Relaxed crystal structures

Y2Os2I (P-6m2), relaxed in r2SCAN+rVV10:
{"group": "P-6m2", "cell": {"a": 4.233, "c": 8.478}, "sites": [["Y", "2g", 0, 0, 0.2139], ["Os", "1c", "1/3", "2/3", 0], ["Os", "1e", "2/3", "1/3", 0], ["I", "1d", "1/3", "2/3", 0.5]]}

Y2Os2I (R-3m), relaxed in r2SCAN+rVV10:
{"group": "R-3m", "cell": {"a": 4.205, "c": 25.462}, "sites": [["Y", "6c", 0, 0, 0.0719], ["Os", "6c", 0, 0, 0.3259], ["I", "3b", 0, 0, 0.5]]}

Y2Rh3Ga (R-3m), relaxed in r2SCAN+rVV10:
{"group": "R-3m", "cell": {"a": 5.564, "c": 11.768}, "sites": [["Y", "6c", 0, 0, 0.3699], ["Rh", "9d", 0.5, 0, 0.5], ["Ga", "3a", 0, 0, 0]]}

La2YGa (P4/mmm), relaxed in r2SCAN+rVV10:
{"group": "P4/mmm", "cell": {"a": 4.719, "c": 5.071}, "sites": [["Ga", "1a", 0, 0, 0], ["Y", "1c", 0.5, 0.5, 0], ["La", "2e", 0, 0.5, 0.5]]}

YGa3 (Pm-3m), relaxed in r2SCAN+rVV10:
{"group": "Pm-3m", "cell": {"a": 4.228}, "sites": [["Y", "1a", 0, 0, 0], ["Ga", "3c", 0, 0.5, 0.5]]}

YGaAl (P-6m2), relaxed in r2SCAN+rVV10:
{"group": "P-6m2", "cell": {"a": 4.241, "c": 4.077}, "sites": [["Y", "1a", 0, 0, 0], ["Ga", "1d", "1/3", "2/3", 0.5], ["Al", "1f", "2/3", "1/3", 0.5]]}
